Relaxed surfaces of TeCu18Au6Tl (Amm2)

Miller indices refer to the conventional cell with roughly a = 3.7 Å, b = 3.7 Å, c = 54.3 Å. A slab's termination, or an adsorbate's site, needn't be the most stable one. Unless it was free, the lattice is the bulk crystal's, which may come from another functional.

A (111) slab (24 Au, 72 Cu, 4 Te and 4 Tl atoms), relaxed in r2SCAN with the first 40 atoms held:
104
Lattice="5.2925 0 0 -1.3173 27.0711 0 0 0 24.7909" pbc="T T F"
Au 2.635 18.45 10.389
Cu -0.012 18.476 10.39
Cu -0.012 22.079 10.567
Au 2.635 22.216 10.573
Cu 1.306 1.64 10.891
Cu 3.952 1.641 10.891
Cu 1.306 5.373 11.074
Cu 3.952 5.376 11.074
Cu 1.306 9.09 11.256
Cu 3.952 9.09 11.256
Cu 1.306 12.811 11.438
Cu 3.952 12.81 11.438
Cu 1.306 16.529 11.62
Cu 3.952 16.531 11.62
Cu 1.306 20.243 11.802
Cu 3.952 20.267 11.803
Tl 1.306 24.504 12.01
Te 3.952 26.835 12.124
Au -0.023 3.451 12.305
Cu 2.623 3.458 12.305
Au -0.023 7.166 12.486
Cu 2.623 7.163 12.486
Au -0.023 10.884 12.668
Cu 2.623 10.885 12.668
Au -0.023 14.605 12.85
Cu 2.623 14.609 12.85
Au -0.023 18.32 13.032
Cu 2.623 18.346 13.033
Cu 2.623 21.95 13.21
Au -0.023 22.087 13.216
Cu 1.294 1.511 13.534
Cu 3.94 1.511 13.534
Cu 1.294 5.246 13.717
Cu 3.94 5.244 13.717
Cu 1.294 8.961 13.899
Cu 3.94 8.961 13.899
Cu 1.294 12.681 14.081
Cu 3.94 12.682 14.081
Cu 1.294 16.402 14.263
Cu 3.94 16.399 14.263
Au -0.015 7.44 7.25
Cu 2.631 7.427 7.315
Au -0.014 11.158 7.414
Cu 2.631 11.166 7.469
Au -0.014 14.855 7.586
Cu 2.632 14.855 7.648
Au -0.008 18.532 7.757
Cu 2.637 18.553 7.822
Cu 2.648 22.129 8.011
Au 0.007 22.262 8.002
Cu 4.079 1.95 8.412
Cu 1.183 1.953 8.411
Cu 1.272 5.534 8.454
Cu 3.989 5.535 8.452
Cu 1.327 9.245 8.563
Cu 3.935 9.246 8.564
Cu 3.943 12.949 8.749
Cu 1.32 12.948 8.751
Cu 1.325 16.644 8.934
Cu 3.944 16.642 8.93
Te 1.311 27.05 8.875
Cu 3.96 20.338 9.129
Cu 1.323 20.35 9.131
Tl 3.938 24.779 9.098
Cu -0.017 3.71 9.613
Au 2.631 3.664 9.642
Cu -0.017 7.33 9.859
Au 2.63 7.318 9.877
Cu -0.016 11.018 10.038
Au 2.63 11.023 10.049
Cu -0.015 14.735 10.218
Au 2.632 14.734 10.23
Cu 1.301 20.116 14.402
Cu 3.919 20.096 14.398
Cu -0.029 3.318 14.944
Au 2.617 3.301 14.925
Tl 4.001 24.415 14.928
Te 1.308 26.754 15.028
Cu -0.031 7.026 15.17
Au 2.617 7.034 15.186
Cu -0.031 10.743 15.364
Au 2.617 10.746 15.396
Cu -0.033 14.47 15.547
Au 2.614 14.472 15.577
Cu -0.039 18.204 15.73
Au 2.604 18.183 15.772
Cu -0.046 21.823 15.786
Au 2.581 21.965 15.836
Cu 1.283 1.439 16.34
Cu 3.959 1.439 16.345
Cu 1.248 5.18 16.287
Cu 3.984 5.179 16.288
Cu 1.197 8.827 16.366
Cu 4.035 8.827 16.368
Cu 1.195 12.551 16.549
Cu 4.035 12.554 16.55
Cu 1.186 16.273 16.737
Cu 4.033 16.28 16.73
Cu 1.195 20.027 16.881
Cu 3.998 20.036 16.868
Cu 2.617 3.392 17.486
Au -0.03 3.41 17.57
Tl 1.324 26.036 18.183
Te -0.014 0.895 18.598

A (100) slab (18 Au, 54 Cu, 3 Te and 3 Tl atoms), relaxed in r2SCAN with the first 26 atoms held:
78
Lattice="3.734 0 0 1.867 27.0387 0 0 0 23.7766" pbc="T T F"
Te 3.734 0.022 10.951
Cu 1.867 1.837 10.951
Au 3.734 3.714 10.951
Cu 1.867 5.576 10.951
Au 3.734 7.433 10.951
Cu 1.867 9.295 10.951
Au 3.734 11.156 10.951
Cu 1.867 13.02 10.951
Au 3.734 14.882 10.951
Cu 1.867 16.745 10.951
Au 3.734 18.601 10.951
Cu 1.867 20.485 10.951
Au 3.734 22.372 10.951
Cu 3.734 1.836 12.826
Cu 1.867 3.721 12.826
Cu 3.734 5.574 12.826
Cu 1.867 7.43 12.826
Cu 3.734 9.295 12.826
Cu 1.867 11.157 12.826
Cu 3.734 13.021 12.826
Cu 1.867 14.885 12.826
Cu 3.734 16.743 12.826
Cu 1.867 18.627 12.826
Cu 3.734 20.462 12.826
Cu 1.867 22.235 12.826
Tl 3.734 24.728 12.826
Te 3.734 0.417 6.668
Cu 1.867 2.015 7.237
Au 3.734 3.828 7.236
Au 3.734 7.466 7.197
Au 3.734 11.176 7.199
Au 3.734 14.888 7.204
Au 3.734 18.592 7.207
Cu 1.867 5.626 7.322
Cu 1.867 9.316 7.315
Cu 1.867 13.028 7.326
Cu 1.867 16.746 7.325
Au 3.734 22.319 7.338
Cu 1.867 20.459 7.36
Tl 3.734 25.118 8.503
Cu 3.734 1.801 9.005
Cu 1.867 3.747 9.1
Cu 3.734 5.619 9.088
Cu 1.867 7.471 9.073
Cu 3.734 9.314 9.07
Cu 1.867 11.166 9.068
Cu 3.734 13.023 9.076
Cu 1.867 14.886 9.07
Cu 3.734 16.733 9.076
Cu 1.867 18.603 9.078
Cu 3.734 20.443 9.104
Cu 1.867 22.271 9.127
Au 3.734 3.749 14.646
Cu 1.867 20.442 14.647
Cu 1.867 5.616 14.666
Au 3.734 7.45 14.707
Cu 1.867 9.304 14.713
Au 3.734 11.157 14.706
Cu 1.867 13.017 14.706
Au 3.734 14.873 14.706
Cu 1.867 16.725 14.719
Au 3.734 18.571 14.688
Au 3.734 22.374 14.708
Cu 1.867 1.835 14.75
Te 3.734 0.07 15.23
Cu 1.867 3.914 16.512
Cu 3.734 5.603 16.514
Cu 1.867 7.435 16.519
Cu 3.734 9.304 16.523
Cu 1.867 11.163 16.516
Cu 3.734 13.017 16.519
Cu 1.867 14.862 16.517
Cu 3.734 16.733 16.519
Cu 1.867 18.602 16.503
Cu 3.734 20.378 16.512
Cu 1.867 22.015 16.491
Cu 3.734 2.221 16.618
Tl 3.748 24.434 16.81

A (104) slab (18 Au, 54 Cu, 3 Te and 3 Tl atoms), relaxed in r2SCAN with the first 44 atoms held:
78
Lattice="3.734 0 0 1.867 28.06 0 0 0 28.9253" pbc="T T F"
Au 3.734 9.748 11.499
Cu 1.867 17.448 11.689
Cu 3.734 3.867 11.813
Cu 1.867 11.543 11.997
Te 1.867 26.076 12.136
Cu 3.734 19.216 12.179
Cu 1.867 5.656 12.31
Au 3.734 13.338 12.495
Cu 3.734 27.825 12.621
Cu 1.867 20.924 12.653
Cu 3.734 7.453 12.808
Cu 1.867 15.133 12.993
Au 3.734 1.574 13.123
Cu 1.867 9.247 13.306
Tl 3.734 23.327 13.32
Au 3.734 16.922 13.489
Cu 1.867 3.368 13.621
Cu 3.734 11.043 13.804
Cu 1.867 18.737 13.992
Au 3.734 5.157 14.117
Cu 1.867 12.84 14.303
Cu 1.867 27.323 14.428
Au 3.734 20.555 14.497
Cu 1.867 6.952 14.615
Cu 3.734 14.629 14.799
Cu 1.867 1.079 14.932
Au 3.734 8.745 15.113
Cu 1.867 16.445 15.303
Cu 3.734 2.864 15.428
Cu 1.867 10.541 15.611
Cu 3.734 18.213 15.793
Te 1.867 25.073 15.75
Cu 1.867 4.653 15.924
Au 3.734 12.335 16.109
Cu 3.734 26.822 16.236
Cu 1.867 19.922 16.267
Cu 3.734 6.45 16.422
Cu 1.867 14.131 16.607
Au 3.734 0.571 16.737
Cu 1.867 8.244 16.92
Tl 3.734 22.324 16.934
Au 3.734 15.919 17.103
Cu 1.867 2.365 17.235
Cu 3.734 10.04 17.418
Cu 3.734 1.846 7.208
Cu 1.867 3.388 7.8
Te 1.867 27.486 8.004
Cu 3.734 4.938 8.252
Cu 1.867 6.668 8.753
Cu 1.867 0.927 8.891
Cu 3.734 8.461 9.247
Au 3.734 2.646 9.583
Cu 1.867 10.245 9.757
Cu 1.867 4.417 10.067
Cu 3.734 12.032 10.256
Au 3.734 6.191 10.507
Cu 3.734 0.202 10.658
Cu 1.867 13.822 10.756
Cu 1.867 7.969 10.996
Cu 1.867 2.053 11.329
Cu 3.734 15.626 11.251
Cu 1.867 17.723 17.611
Au 3.734 4.144 17.725
Cu 1.867 11.819 17.915
Cu 1.867 5.974 18.099
Au 3.734 19.543 18.113
Cu 3.734 13.596 18.403
Au 3.734 7.741 18.718
Cu 1.867 15.383 18.899
Cu 1.867 9.56 19.099
Cu 3.734 17.144 19.375
Au 3.734 11.315 19.72
Cu 1.867 18.867 19.892
Cu 1.867 13.122 20.101
Au 3.734 14.842 20.71
Tl 3.734 21.052 20.725
Cu 1.867 16.629 21.086
Au 3.734 18.31 21.672

A (011) slab (18 Au, 54 Cu, 3 Te and 3 Tl atoms), relaxed in r2SCAN with the first 28 atoms held:
78
Lattice="3.7507 0 0 0 27.1031 0 0 0 25.2898" pbc="T T F"
Tl 1.875 2.691 10.639
Cu 0 25.656 10.925
Cu 1.875 23.777 11.055
Cu 0 21.926 11.183
Cu 1.875 20.076 11.31
Cu 0 18.216 11.439
Cu 1.875 16.359 11.567
Cu 0 14.5 11.696
Cu 1.875 12.639 11.824
Cu 0 10.783 11.952
Cu 1.875 8.906 12.082
Cu 0 7.052 12.21
Cu 1.875 5.307 12.33
Te 0 0.492 12.663
Cu 1.875 25.786 12.788
Au 0 23.912 12.917
Cu 1.875 22.057 13.045
Au 0 20.202 13.173
Cu 1.875 18.345 13.302
Au 0 16.488 13.43
Cu 1.875 14.628 13.558
Au 0 12.771 13.686
Cu 1.875 10.915 13.815
Au 0 9.06 13.943
Cu 1.875 7.204 14.071
Au 0 5.298 14.202
Tl 1.875 2.948 14.365
Cu 0 25.914 14.65
Cu 0 24.956 7.16
Cu 1.875 23.281 7.381
Cu 0 21.618 7.496
Cu 1.875 19.808 7.635
Cu 0 17.948 7.759
Cu 1.875 16.095 7.899
Cu 0 14.25 8.022
Cu 1.875 12.402 8.154
Cu 0 10.544 8.281
Cu 1.875 8.679 8.434
Te 0 0.027 8.509
Cu 0 6.925 8.57
Cu 1.875 5.363 8.655
Cu 1.875 25.445 9.004
Au 0 23.584 9.242
Au 0 19.919 9.441
Cu 1.875 21.743 9.353
Cu 1.875 18.074 9.561
Au 0 16.23 9.697
Cu 1.875 14.376 9.826
Au 0 12.527 9.953
Cu 1.875 10.686 10.074
Au 0 8.854 10.239
Cu 1.875 6.995 10.407
Au 0 5.031 10.453
Cu 1.875 24.01 14.767
Cu 0 22.149 14.903
Cu 1.875 20.301 15.043
Cu 0 18.461 15.171
Cu 1.875 16.608 15.299
Cu 0 14.757 15.424
Cu 1.875 12.898 15.555
Cu 0 11.056 15.682
Cu 1.875 9.198 15.813
Cu 0 7.363 15.922
Cu 1.875 5.605 16.013
Cu 1.875 25.895 16.48
Au 0 24.079 16.618
Cu 1.875 22.266 16.657
Te 0 0.449 16.867
Cu 1.875 18.578 16.914
Au 0 20.434 16.905
Cu 1.875 14.875 17.164
Au 0 16.732 17.158
Cu 1.875 11.18 17.429
Au 0 13.035 17.414
Cu 1.875 7.497 17.667
Au 0 9.354 17.679
Au 0 5.597 17.804
Tl 1.875 3.277 18.017

A (013) slab (18 Au, 54 Cu, 3 Te and 3 Tl atoms), relaxed in r2SCAN with the first 36 atoms held:
78
Lattice="3.7507 0 0 0 27.6128 0 0 0 28.0468" pbc="T T F"
Au 0 24.733 11.605
Au 0 5.705 11.734
Cu 0 15.242 11.665
Cu 1.875 13.415 12.043
Cu 1.875 22.912 11.983
Tl 1.875 3.399 12.211
Cu 0 11.594 12.42
Au 0 21.091 12.36
Cu 1.875 19.268 12.737
Cu 1.875 9.751 12.802
Au 0 17.446 13.115
Cu 0 26.95 13.053
Cu 0 7.932 13.179
Cu 1.875 25.105 13.435
Cu 1.875 6.219 13.534
Cu 1.875 15.62 13.493
Cu 0 23.289 13.811
Au 0 13.798 13.871
Cu 1.875 11.976 14.248
Cu 1.875 21.473 14.187
Te 0 1.493 14.513
Au 0 10.156 14.625
Cu 0 19.647 14.566
Cu 1.875 17.824 14.943
Cu 1.875 27.329 14.881
Cu 1.875 8.334 15.002
Cu 0 16 15.321
Au 0 25.49 15.262
Au 0 6.463 15.39
Cu 1.875 23.669 15.639
Cu 1.875 14.173 15.7
Tl 1.875 4.156 15.868
Au 0 21.849 16.016
Cu 0 12.352 16.077
Cu 1.875 20.026 16.394
Cu 1.875 10.509 16.459
Te 0 26.668 6.592
Cu 1.875 25.313 7.462
Au 0 23.676 7.949
Cu 1.875 22.002 8.45
Au 0 20.229 8.701
Cu 1.875 18.468 9.189
Cu 0 26.079 9.181
Au 0 16.643 9.451
Cu 1.875 24.231 9.776
Cu 1.875 14.864 9.954
Au 0 13.031 10.222
Cu 0 22.451 10.176
Cu 1.875 20.629 10.549
Te 0 0.57 10.721
Cu 1.875 11.236 10.717
Cu 0 18.848 10.91
Au 0 9.404 10.969
Cu 1.875 26.481 11.111
Cu 1.875 17.04 11.281
Cu 1.875 7.606 11.46
Cu 0 27.557 16.643
Cu 0 8.713 16.833
Au 0 18.209 16.775
Cu 1.875 25.794 17.048
Cu 1.875 7.042 17.176
Cu 1.875 16.388 17.157
Cu 0 24.024 17.416
Au 0 14.575 17.529
Cu 1.875 22.223 17.779
Cu 1.875 12.772 17.912
Cu 0 20.395 18.16
Au 0 10.968 18.256
Cu 1.875 18.573 18.537
Cu 1.875 9.154 18.599
Cu 0 16.757 18.923
Au 0 7.263 19.084
Cu 1.875 14.945 19.297
Tl 1.875 5.022 19.407
Cu 0 13.126 19.682
Cu 1.875 11.302 20.042
Cu 0 9.587 20.406
Cu 1.875 8.049 20.723
